Relaxed structures: In0.625Al0.25Ga0.125As/GaAs0.875Sb0.125 on InP(001)

Each layer is strained to the substrate's lattice, and an alloy is one quasirandom cell.

A superlattice of the two layers (Al7As45Ga28In13Sb3), relaxed in r2SCAN:
96
Lattice="8.3226 0 0 0 8.3226 0 0 0 34.543" pbc="T T T"
Ga 4.177 4.183 0.733
Al 8.306 4.19 0.75
In 0.002 8.293 0.789
In 4.156 8.311 0.774
As 2.082 4.25 2.107
As 6.24 4.166 2.179
As 2.084 8.235 2.327
As 6.236 0.003 2.359
Al 6.238 2.114 3.645
Ga 2.086 6.194 3.648
Al 6.236 6.212 3.632
In 2.082 2.134 3.698
As 4.169 6.221 5.005
As 8.314 6.221 4.994
As 4.285 2.09 5.125
As 8.196 2.091 5.12
In 4.203 4.196 6.657
In 8.28 4.197 6.651
In 4.199 8.279 6.657
In 8.283 8.277 6.653
As 2.079 0.002 8.206
As 2.078 4.16 8.158
As 6.244 4.271 8.278
As 6.241 8.212 8.325
In 2.081 2.112 9.771
In 6.244 2.111 9.765
In 2.08 6.213 9.765
Al 6.243 6.208 9.759
As 4.276 6.146 11.232
As 8.207 6.138 11.233
As 4.167 2.18 11.357
As 8.32 2.179 11.36
Ga 4.202 4.205 12.765
Al 8.289 4.201 12.758
In 4.219 8.285 12.758
In 8.267 8.281 12.755
As 2.08 4.283 14.092
As 6.25 4.169 14.23
As 2.08 8.205 14.226
As 6.244 0.001 14.416
In 2.08 2.103 15.591
Ga 2.086 6.224 15.638
Al 6.243 2.122 15.686
Al 6.241 6.207 15.685
As 0.022 6.232 17.039
As 4.142 6.231 17.036
As 4.224 2.085 17.106
As 8.259 2.088 17.11
Ga 0.078 4.178 18.431
Ga 4.079 4.175 18.424
Ga 4.164 8.305 18.458
Ga 8.32 8.306 18.465
As 2.085 8.319 19.843
As 2.083 4.164 19.867
Sb 6.237 4.187 19.892
As 6.238 8.302 19.866
Ga 2.089 2.071 21.237
Ga 6.233 1.99 21.303
Ga 2.082 6.251 21.252
Ga 6.24 6.34 21.356
As 0.012 2.063 22.619
As 4.149 2.062 22.665
As 0.02 6.262 22.674
As 4.141 6.262 22.682
Ga 0.017 0.027 24.02
Ga 0.003 4.136 24.003
Ga 4.16 4.159 24.04
Ga 4.145 0.004 24.059
As 2.061 0.018 25.395
As 6.263 0.015 25.398
As 2.062 4.144 25.406
As 6.263 4.146 25.406
Ga 1.994 6.265 26.724
Ga 2.072 2.056 26.797
Ga 6.25 2.074 26.819
Ga 6.337 6.248 26.753
As 4.141 2.047 28.189
As 0.019 2.057 28.193
As 0.022 6.267 28.196
Sb 4.148 6.263 28.202
Ga 0.089 4.154 29.518
Ga 0.008 0.012 29.643
Ga 4.056 4.054 29.591
Ga 4.157 0.093 29.717
As 2.056 4.139 31.008
Sb 6.252 4.136 30.989
As 2.066 0.025 31.083
As 6.258 0.033 31.08
Ga 2.079 6.214 32.41
Ga 6.269 2.036 32.533
Ga 2.053 2.113 32.459
Ga 6.24 6.297 32.453
As 4.144 2.162 33.837
As 4.16 6.17 33.797
As 8.32 6.162 33.8
As 0.018 2.16 33.888
